Relaxed structures from a DFT study of HCHO adsorbed on Si-terminated tetragonal MoSi2(112)

They can include metastable forms and reference structures, such as a clean host or a free molecule. Learned potentials proposed many of the starting structures, and made any amorphous part.

A slab (CH2Mo24OSi60), relaxed in rev-vdW-DF2 with the first 48 atoms held:
88
Lattice="12.8556 0 0 -3.222 9.6417 0 0 0 25" pbc="T T F"
Si 3.178 3.18 6
Si 9.606 3.18 6
Si -0.039 6.394 6
Si 6.389 6.394 6
Si 3.172 9.608 6
Si 9.6 9.608 6
Si 5.609 2.397 6.673
Si 12.036 2.397 6.673
Si 2.392 5.611 6.673
Si 8.82 5.611 6.673
Si -0.825 8.825 6.673
Si 5.603 8.825 6.673
Mo 1.581 1.583 7.321
Mo 8.009 1.583 7.321
Mo 4.793 4.797 7.321
Mo 11.22 4.797 7.321
Mo 1.576 8.011 7.321
Mo 8.004 8.011 7.321
Si 3.982 0.769 7.968
Si 10.41 0.769 7.968
Si 0.765 3.983 7.968
Si 7.193 3.983 7.968
Si 3.977 7.197 7.968
Si 10.404 7.197 7.968
Si 3.196 3.199 8.641
Si 9.624 3.199 8.641
Si -0.02 6.413 8.641
Si 6.407 6.413 8.641
Si 3.191 9.627 8.641
Si 9.619 9.627 8.641
Mo 5.597 2.385 9.289
Mo 12.024 2.385 9.289
Mo 2.38 5.599 9.289
Mo 8.808 5.599 9.289
Mo -0.836 8.813 9.289
Mo 5.591 8.813 9.289
Si 1.57 1.571 9.937
Si 7.997 1.571 9.937
Si 4.781 4.785 9.937
Si 11.209 4.785 9.937
Si 1.564 7.999 9.937
Si 7.992 7.999 9.937
Si 4 0.787 10.609
Si 10.428 0.787 10.609
Si 0.784 4.001 10.609
Si 7.212 4.001 10.609
Si 3.995 7.215 10.609
Si 10.423 7.215 10.609
Mo 3.184 3.185 11.264
Mo 9.615 3.196 11.26
Mo -0.036 6.405 11.259
Mo 6.407 6.402 11.285
Mo 3.199 9.635 11.309
Mo 9.612 9.612 11.259
Si 12.044 2.396 11.847
Si 8.819 5.611 11.85
Si 5.623 2.383 11.854
Si 2.392 5.599 11.851
Si -0.826 8.821 11.851
Si 5.582 8.836 11.894
Si 8.045 1.613 12.631
Si 1.575 1.58 12.725
Si 4.766 4.8 12.718
Si 11.216 4.793 12.719
Si 1.538 7.989 12.675
Si 8.012 8.01 12.698
Mo 10.453 0.798 13.149
Mo 4.003 7.223 13.144
Mo 4.039 0.802 13.179
Mo 0.797 4.019 13.179
Mo 7.228 4.024 13.175
Mo 10.434 7.235 13.178
Si 3.122 3.235 13.862
Si 9.589 3.154 13.857
Si -0.072 6.43 13.867
Si 6.389 6.381 13.882
Si 9.576 9.631 13.856
Si 3.03 9.431 14.002
Si 12.002 2.502 14.319
Si 5.452 2.657 14.305
Si 8.929 5.593 14.33
Si 2.295 5.848 14.334
Si -0.891 9.019 14.338
Si 5.827 8.695 14.427
O 6.906 0.306 15.486
C 4.876 9.313 16.002
H 8.672 0.437 16.544
H 4.596 8.499 16.691

A slab (CH2Mo24OSi60), relaxed in rev-vdW-DF2 with the first 48 atoms held:
88
Lattice="12.8556 0 0 -3.222 9.6417 0 0 0 25" pbc="T T F"
Si 3.178 3.18 6
Si 9.606 3.18 6
Si -0.039 6.394 6
Si 6.389 6.394 6
Si 3.172 9.608 6
Si 9.6 9.608 6
Si 5.609 2.397 6.673
Si 12.036 2.397 6.673
Si 2.392 5.611 6.673
Si 8.82 5.611 6.673
Si -0.825 8.825 6.673
Si 5.603 8.825 6.673
Mo 1.581 1.583 7.321
Mo 8.009 1.583 7.321
Mo 4.793 4.797 7.321
Mo 11.22 4.797 7.321
Mo 1.576 8.011 7.321
Mo 8.004 8.011 7.321
Si 3.982 0.769 7.968
Si 10.41 0.769 7.968
Si 0.765 3.983 7.968
Si 7.193 3.983 7.968
Si 3.977 7.197 7.968
Si 10.404 7.197 7.968
Si 3.196 3.199 8.641
Si 9.624 3.199 8.641
Si -0.02 6.413 8.641
Si 6.407 6.413 8.641
Si 3.191 9.627 8.641
Si 9.619 9.627 8.641
Mo 5.597 2.385 9.289
Mo 12.024 2.385 9.289
Mo 2.38 5.599 9.289
Mo 8.808 5.599 9.289
Mo -0.836 8.813 9.289
Mo 5.591 8.813 9.289
Si 1.57 1.571 9.937
Si 7.997 1.571 9.937
Si 4.781 4.785 9.937
Si 11.209 4.785 9.937
Si 1.564 7.999 9.937
Si 7.992 7.999 9.937
Si 4 0.787 10.609
Si 10.428 0.787 10.609
Si 0.784 4.001 10.609
Si 7.212 4.001 10.609
Si 3.995 7.215 10.609
Si 10.423 7.215 10.609
Mo 9.614 9.614 11.246
Mo 3.207 3.189 11.264
Mo 9.617 3.185 11.273
Mo -0.035 6.419 11.258
Mo 6.409 6.399 11.259
Mo 3.183 9.618 11.271
Si 8.824 5.618 11.844
Si 2.34 5.657 11.837
Si -0.822 8.833 11.847
Si 5.576 2.392 11.867
Si 12.032 2.396 11.875
Si 5.607 8.828 11.859
Si 1.595 1.577 12.619
Si 4.904 4.772 12.608
Si 8.026 1.564 12.73
Si 11.247 4.763 12.723
Si 8.02 7.989 12.734
Si 1.602 7.985 12.753
Mo 0.789 3.994 13.09
Mo 4.008 0.806 13.195
Mo 10.462 0.794 13.187
Mo 7.247 4.008 13.179
Mo -2.405 7.229 13.167
Mo 4.031 7.219 13.154
Si 9.638 9.542 13.816
Si 9.679 3.098 13.891
Si 0.022 6.252 13.898
Si 6.446 6.345 13.863
Si 3.219 9.54 13.874
Si 2.97 5.034 14.07
Si 5.816 2.277 14.306
Si 9.113 5.447 14.293
Si -0.505 8.601 14.291
Si 5.823 8.712 14.317
Si -0.33 2.185 14.482
Si 2.708 2.678 14.494
O 1.998 2.296 15.979
C 0.582 2.236 16.224
H 0.382 1.328 16.817
H 0.266 3.123 16.799

A slab (CH2Mo24OSi60), relaxed in rev-vdW-DF2 with the first 48 atoms held:
88
Lattice="12.8556 0 0 -3.222 9.6417 0 0 0 25" pbc="T T F"
Si 3.178 3.18 6
Si 9.606 3.18 6
Si -0.039 6.394 6
Si 6.389 6.394 6
Si 3.172 9.608 6
Si 9.6 9.608 6
Si 5.609 2.397 6.673
Si 12.036 2.397 6.673
Si 2.392 5.611 6.673
Si 8.82 5.611 6.673
Si -0.825 8.825 6.673
Si 5.603 8.825 6.673
Mo 1.581 1.583 7.321
Mo 8.009 1.583 7.321
Mo 4.793 4.797 7.321
Mo 11.22 4.797 7.321
Mo 1.576 8.011 7.321
Mo 8.004 8.011 7.321
Si 3.982 0.769 7.968
Si 10.41 0.769 7.968
Si 0.765 3.983 7.968
Si 7.193 3.983 7.968
Si 3.977 7.197 7.968
Si 10.404 7.197 7.968
Si 3.196 3.199 8.641
Si 9.624 3.199 8.641
Si -0.02 6.413 8.641
Si 6.407 6.413 8.641
Si 3.191 9.627 8.641
Si 9.619 9.627 8.641
Mo 5.597 2.385 9.289
Mo 12.024 2.385 9.289
Mo 2.38 5.599 9.289
Mo 8.808 5.599 9.289
Mo -0.836 8.813 9.289
Mo 5.591 8.813 9.289
Si 1.57 1.571 9.937
Si 7.997 1.571 9.937
Si 4.781 4.785 9.937
Si 11.209 4.785 9.937
Si 1.564 7.999 9.937
Si 7.992 7.999 9.937
Si 4 0.787 10.609
Si 10.428 0.787 10.609
Si 0.784 4.001 10.609
Si 7.212 4.001 10.609
Si 3.995 7.215 10.609
Si 10.423 7.215 10.609
Mo 3.182 3.187 11.258
Mo 9.614 3.195 11.262
Mo -0.035 6.406 11.261
Mo 6.408 6.401 11.279
Mo 3.201 9.637 11.322
Mo 9.612 9.61 11.26
Si 12.043 2.397 11.846
Si 8.819 5.612 11.849
Si 5.623 2.388 11.852
Si 2.386 5.608 11.853
Si -0.819 8.818 11.854
Si 5.588 8.838 11.875
Si 1.574 1.578 12.72
Si 8.037 1.604 12.664
Si 4.763 4.799 12.707
Si 11.217 4.795 12.715
Si 1.554 8.003 12.724
Si 8.016 8.004 12.71
Mo 10.457 0.798 13.148
Mo 4.006 7.213 13.133
Mo 4.033 0.809 13.176
Mo 0.797 4.021 13.177
Mo 7.228 4.024 13.172
Mo -2.418 7.236 13.176
Si 3.113 3.228 13.852
Si 9.596 3.162 13.856
Si -0.063 6.43 13.866
Si 6.39 6.366 13.872
Si 9.582 9.632 13.857
Si 3.105 9.502 13.959
Si 12.007 2.5 14.32
Si 5.428 2.684 14.297
Si 8.928 5.597 14.329
Si 2.321 5.827 14.339
Si -0.886 9.014 14.339
Si 5.851 8.685 14.407
C 7.171 0.181 15.718
H 7.309 1.256 15.918
O 5.187 9.128 15.889
H 3.205 9.413 16.427

A slab (CH2Mo24OSi60), relaxed in rev-vdW-DF2 with the first 48 atoms held:
88
Lattice="12.8556 0 0 -3.222 9.6417 0 0 0 25" pbc="T T F"
Si 3.178 3.18 6
Si 9.606 3.18 6
Si -0.039 6.394 6
Si 6.389 6.394 6
Si 3.172 9.608 6
Si 9.6 9.608 6
Si 5.609 2.397 6.673
Si 12.036 2.397 6.673
Si 2.392 5.611 6.673
Si 8.82 5.611 6.673
Si -0.825 8.825 6.673
Si 5.603 8.825 6.673
Mo 1.581 1.583 7.321
Mo 8.009 1.583 7.321
Mo 4.793 4.797 7.321
Mo 11.22 4.797 7.321
Mo 1.576 8.011 7.321
Mo 8.004 8.011 7.321
Si 3.982 0.769 7.968
Si 10.41 0.769 7.968
Si 0.765 3.983 7.968
Si 7.193 3.983 7.968
Si 3.977 7.197 7.968
Si 10.404 7.197 7.968
Si 3.196 3.199 8.641
Si 9.624 3.199 8.641
Si -0.02 6.413 8.641
Si 6.407 6.413 8.641
Si 3.191 9.627 8.641
Si 9.619 9.627 8.641
Mo 5.597 2.385 9.289
Mo 12.024 2.385 9.289
Mo 2.38 5.599 9.289
Mo 8.808 5.599 9.289
Mo -0.836 8.813 9.289
Mo 5.591 8.813 9.289
Si 1.57 1.571 9.937
Si 7.997 1.571 9.937
Si 4.781 4.785 9.937
Si 11.209 4.785 9.937
Si 1.564 7.999 9.937
Si 7.992 7.999 9.937
Si 4 0.787 10.609
Si 10.428 0.787 10.609
Si 0.784 4.001 10.609
Si 7.212 4.001 10.609
Si 3.995 7.215 10.609
Si 10.423 7.215 10.609
Mo 3.191 3.182 11.283
Mo 9.622 3.185 11.251
Mo -0.026 6.408 11.256
Mo 6.399 6.41 11.267
Mo 3.188 9.629 11.281
Mo 9.61 9.618 11.267
Si 8.826 5.617 11.842
Si 5.604 8.823 11.85
Si 5.578 2.415 11.93
Si 12.04 2.394 11.852
Si 2.406 5.613 11.872
Si -0.814 8.827 11.852
Si 8.06 1.584 12.62
Si 1.569 1.578 12.696
Si 11.201 4.792 12.719
Si 1.564 8.027 12.67
Si 8.014 8.004 12.724
Si 4.807 4.797 12.8
Mo 0.764 4.023 13.146
Mo 4.013 0.77 13.188
Mo 10.451 0.813 13.181
Mo 7.262 4.019 13.154
Mo -2.412 7.223 13.164
Mo 4.012 7.265 13.164
Si -0.043 6.405 13.842
Si 9.61 3.181 13.852
Si 3.074 3.503 13.876
Si 6.421 6.37 13.873
Si 3.173 9.562 13.874
Si 9.623 9.639 13.86
Si 8.913 5.619 14.321
Si 5.772 8.751 14.325
Si -0.841 8.87 14.346
Si 6.14 2.198 14.435
Si -0.848 2.535 14.35
Si 2.31 5.84 14.409
O 3.561 2.226 14.938
C 4.758 2.377 15.775
H 4.724 3.35 16.292
H 4.733 1.558 16.508

A slab (CH2Mo24OSi60), relaxed in rev-vdW-DF2 with the first 48 atoms held:
88
Lattice="12.8556 0 0 -3.222 9.6417 0 0 0 25" pbc="T T F"
Si 3.178 3.18 6
Si 9.606 3.18 6
Si -0.039 6.394 6
Si 6.389 6.394 6
Si 3.172 9.608 6
Si 9.6 9.608 6
Si 5.609 2.397 6.673
Si 12.036 2.397 6.673
Si 2.392 5.611 6.673
Si 8.82 5.611 6.673
Si -0.825 8.825 6.673
Si 5.603 8.825 6.673
Mo 1.581 1.583 7.321
Mo 8.009 1.583 7.321
Mo 4.793 4.797 7.321
Mo 11.22 4.797 7.321
Mo 1.576 8.011 7.321
Mo 8.004 8.011 7.321
Si 3.982 0.769 7.968
Si 10.41 0.769 7.968
Si 0.765 3.983 7.968
Si 7.193 3.983 7.968
Si 3.977 7.197 7.968
Si 10.404 7.197 7.968
Si 3.196 3.199 8.641
Si 9.624 3.199 8.641
Si -0.02 6.413 8.641
Si 6.407 6.413 8.641
Si 3.191 9.627 8.641
Si 9.619 9.627 8.641
Mo 5.597 2.385 9.289
Mo 12.024 2.385 9.289
Mo 2.38 5.599 9.289
Mo 8.808 5.599 9.289
Mo -0.836 8.813 9.289
Mo 5.591 8.813 9.289
Si 1.57 1.571 9.937
Si 7.997 1.571 9.937
Si 4.781 4.785 9.937
Si 11.209 4.785 9.937
Si 1.564 7.999 9.937
Si 7.992 7.999 9.937
Si 4 0.787 10.609
Si 10.428 0.787 10.609
Si 0.784 4.001 10.609
Si 7.212 4.001 10.609
Si 3.995 7.215 10.609
Si 10.423 7.215 10.609
Mo 3.187 3.186 11.261
Mo 9.62 3.179 11.259
Mo -0.027 6.401 11.263
Mo 6.398 6.409 11.26
Mo 3.185 9.613 11.26
Mo 9.602 9.62 11.282
Si 5.616 2.399 11.849
Si 12.018 2.408 11.846
Si 2.392 5.622 11.843
Si 8.821 5.619 11.848
Si -0.822 8.826 11.85
Si 5.6 8.845 11.848
Si 1.615 1.569 12.699
Si 4.803 4.769 12.715
Si 11.243 4.791 12.731
Si 1.589 7.991 12.726
Si 8.026 1.547 12.766
Si 8.004 7.993 12.764
Mo 4.027 0.809 13.168
Mo 0.825 4.037 13.167
Mo 7.241 4.015 13.162
Mo -2.407 7.235 13.17
Mo 4.018 7.231 13.164
Mo 10.445 0.814 13.261
Si 9.665 3.177 13.824
Si 6.431 6.312 13.839
Si 3.234 3.139 13.864
Si 0.009 6.36 13.867
Si 3.212 9.548 13.865
Si 9.647 9.549 13.878
Si -0.46 2.259 14.285
Si 5.882 2.257 14.323
Si 2.658 5.497 14.309
Si 9.049 5.509 14.332
Si -0.576 8.715 14.322
Si 5.892 8.589 14.372
C 9.997 0.582 15.634
H 9.374 1.421 15.97
O 6.067 8.983 15.965
H 10.954 0.585 16.174
